Relaxed surfaces of AlZr3 (Pm-3m)

Miller indices refer to the conventional cell with roughly a = 4.4 Å. A slab's termination, or an adsorbate's site, needn't be the most stable one. Unless it was free, the lattice is the bulk crystal's, which may come from another functional.

A (100) slab (2 Al and 6 Zr atoms), relaxed in RPBE with the first 4 atoms held:
8
Lattice="4.4129 0 0 0 4.4129 0 0 0 21.6193" pbc="T T F"
Zr 2.206 2.206 6.296
Al 0 0 6.434
Zr 2.206 0 8.456
Zr 0 2.206 8.456
Al 0 0 10.773
Zr 2.206 2.206 10.751
Zr 2.206 0 12.829
Zr 0 2.206 12.829

A (100) slab with H added as an adsorbate (4 Al, 1 H and 12 Zr atoms), relaxed in RPBE with the first 8 atoms held:
17
Lattice="4.4129 4.4129 0 -4.4129 4.4129 0 0 0 21.6193" pbc="T T F"
Zr -2.206 2.206 6.296
Zr 2.206 2.206 6.296
Al 0 0 6.434
Al 0 4.413 6.434
Zr 0 2.206 8.456
Zr -2.206 4.413 8.456
Zr 2.206 4.413 8.456
Zr 0 6.619 8.456
Al 0 0 10.725
Zr -2.207 2.206 10.756
Zr 2.206 2.206 10.756
Al 0 4.412 10.804
Zr 0 2.167 12.838
Zr -2.246 4.413 12.838
Zr 2.247 4.413 12.837
Zr 0 6.659 12.837
H 0 0 13.772

A (100) slab with H added as an adsorbate (4 Al, 1 H and 12 Zr atoms), relaxed in RPBE with the first 8 atoms held:
17
Lattice="4.4129 4.4129 0 -4.4129 4.4129 0 0 0 21.6193" pbc="T T F"
Zr -2.206 2.206 6.296
Zr 2.206 2.206 6.296
Al 0 0 6.434
Al 0 4.413 6.434
Zr 0 2.206 8.456
Zr -2.206 4.413 8.456
Zr 2.206 4.413 8.456
Zr 0 6.619 8.456
Al 0 0 10.779
Zr -2.206 2.206 10.755
Zr 2.206 2.206 10.757
Al 0 4.413 10.779
Zr 0.017 2.206 12.842
Zr -2.206 4.43 12.842
Zr 2.206 4.395 12.842
Zr -0.017 6.619 12.842
H -2.206 2.206 12.931

A (100) slab with OH added as an adsorbate (4 Al, 1 H, 1 O and 12 Zr atoms), relaxed in RPBE with the first 8 atoms held:
18
Lattice="4.4129 4.4129 0 -4.4129 4.4129 0 0 0 21.6193" pbc="T T F"
Zr -2.206 2.206 6.296
Zr 2.206 2.206 6.296
Al 0 0 6.434
Al 0 4.413 6.434
Zr 0 2.206 8.456
Zr -2.206 4.413 8.456
Zr 2.206 4.413 8.456
Zr 0 6.619 8.456
Al 0 0 10.707
Zr -2.206 2.208 10.782
Al 0 4.413 10.798
Zr -2.206 6.618 10.782
Zr 0.002 2.23 12.858
Zr -2.182 4.413 12.86
Zr 2.183 4.413 12.857
Zr 0.002 6.595 12.858
O 4.41 4.413 13.943
H 0 0 14.919

A (100) slab with OH added as an adsorbate (4 Al, 1 H, 1 O and 12 Zr atoms), relaxed in RPBE with the first 8 atoms held:
18
Lattice="4.4129 4.4129 0 -4.4129 4.4129 0 0 0 21.6193" pbc="T T F"
Zr -2.206 2.206 6.296
Zr 2.206 2.206 6.296
Al 0 0 6.434
Al 0 4.413 6.434
Zr 0 2.206 8.456
Zr -2.206 4.413 8.456
Zr 2.206 4.413 8.456
Zr 0 6.619 8.456
Zr 2.237 2.237 10.709
Al 0.024 0.024 10.751
Al -0.025 4.388 10.8
Zr 2.186 6.598 10.756
Zr 2.235 4.373 12.758
Zr -0.04 6.648 12.758
Zr -0.029 2.229 12.93
Zr -2.184 4.383 12.93
O -1.008 3.405 14.528
H -1.394 3.019 15.329

A (100) slab with OH added as an adsorbate (4 Al, 1 H, 1 O and 12 Zr atoms), relaxed in RPBE with the first 8 atoms held:
18
Lattice="4.4129 4.4129 0 -4.4129 4.4129 0 0 0 21.6193" pbc="T T F"
Zr 0 2.206 6.382
Zr -2.206 4.413 6.382
Zr 2.206 4.413 6.382
Zr 0 6.619 6.382
Al 0 0 8.456
Zr -2.206 2.206 8.456
Zr 2.206 2.206 8.456
Al 0 4.413 8.456
Zr -0.005 2.207 10.731
Zr -2.208 4.407 10.734
Zr 2.204 4.419 10.732
Zr 0.006 6.62 10.735
Al -0.003 0.002 12.705
Al -0.002 4.413 12.705
Zr 2.205 2.207 12.847
Zr 2.202 6.621 13.279
O 2.147 6.642 15.223
H 1.99 6.699 16.172

A (111) slab (4 Al and 12 Zr atoms), relaxed in RPBE:
16
Lattice="6.2407 0 0 3.1204 5.4046 0 0 0 22.6433" pbc="T T F"
Al 6.241 3.603 7.515
Zr 1.609 0.929 7.586
Zr 4.632 0.929 7.586
Zr 3.12 3.547 7.586
Al 3.12 1.802 10.028
Zr 6.241 1.789 10.035
Zr 4.67 4.51 10.035
Zr 7.812 4.51 10.035
Al 0 0 12.616
Zr 3.12 0.013 12.608
Zr 1.571 2.696 12.608
Zr 4.67 2.696 12.608
Zr 1.511 0.873 15.057
Zr 4.729 0.873 15.057
Al 6.241 3.603 15.129
Zr 3.12 3.66 15.057

A (111) slab with H added as an adsorbate (4 Al, 1 H and 12 Zr atoms), relaxed in RPBE with the first 8 atoms held:
17
Lattice="6.2407 0 0 3.1204 5.4046 0 0 0 22.6433" pbc="T T F"
Zr 1.609 0.929 6.336
Zr 4.632 0.929 6.336
Zr 3.12 3.547 6.336
Al 6.241 3.603 6.265
Al 3.12 1.802 8.778
Zr 6.241 1.789 8.785
Zr 4.67 4.51 8.785
Zr 7.812 4.51 8.785
Al 0 0 11.369
Zr 3.12 0.004 11.376
Zr 1.564 2.701 11.375
Zr 4.677 2.701 11.375
Zr 1.526 0.881 13.803
Zr 4.714 0.881 13.803
Zr 3.12 3.641 13.803
Al 6.241 3.604 13.871
H 3.12 1.801 14.983

A (111) slab with H added as an adsorbate (4 Al, 1 H and 12 Zr atoms), relaxed in RPBE with the first 8 atoms held:
17
Lattice="6.2407 0 0 3.1204 5.4046 0 0 0 22.6433" pbc="T T F"
Zr 1.609 0.929 6.336
Zr 4.632 0.929 6.336
Zr 3.12 3.547 6.336
Al 6.241 3.603 6.265
Al 3.12 1.802 8.778
Zr 6.241 1.789 8.785
Zr 4.67 4.51 8.785
Zr 7.812 4.51 8.785
Zr 3.119 0.024 11.341
Zr 1.58 2.689 11.341
Zr 4.658 2.689 11.339
Al 9.36 5.404 11.374
Zr 1.51 0.872 13.83
Zr 4.728 0.872 13.83
Zr 3.119 3.659 13.83
Al 6.24 3.602 13.851
H 9.36 5.404 15.041

A (111) slab with OH added as an adsorbate (4 Al, 1 H, 1 O and 12 Zr atoms), relaxed in RPBE with the first 8 atoms held:
18
Lattice="6.2407 0 0 3.1204 5.4046 0 0 0 22.6433" pbc="T T F"
Zr 1.609 0.929 6.336
Zr 4.632 0.929 6.336
Zr 3.12 3.547 6.336
Al 6.241 3.603 6.265
Al 3.12 1.802 8.778
Zr 6.241 1.789 8.785
Zr 4.67 4.51 8.785
Zr 7.812 4.51 8.785
Al 0 0 11.374
Zr 3.122 0.012 11.366
Zr 1.57 2.697 11.365
Zr 4.672 2.697 11.364
Zr 1.509 0.871 13.814
Zr 4.728 0.873 13.815
Al 6.24 3.602 13.795
Zr 3.119 3.658 13.813
O 3.119 1.801 15.188
H 3.121 1.803 16.159

A (111) slab with OH added as an adsorbate (4 Al, 1 H, 1 O and 12 Zr atoms), relaxed in RPBE with the first 8 atoms held:
18
Lattice="6.2407 0 0 3.1204 5.4046 0 0 0 22.6433" pbc="T T F"
Zr 1.609 0.929 6.336
Zr 4.632 0.929 6.336
Zr 3.12 3.547 6.336
Al 6.241 3.603 6.265
Al 3.12 1.802 8.778
Zr 6.241 1.789 8.785
Zr 4.67 4.51 8.785
Zr 7.812 4.51 8.785
Zr 3.12 0.028 11.33
Zr 1.585 2.685 11.329
Zr 4.654 2.687 11.327
Al 0.001 0 11.413
Al 6.242 3.605 13.792
Zr 1.543 0.892 13.872
Zr 4.704 0.896 13.867
Zr 3.12 3.631 13.866
O 6.238 0 15.314
H 6.234 0.005 16.284
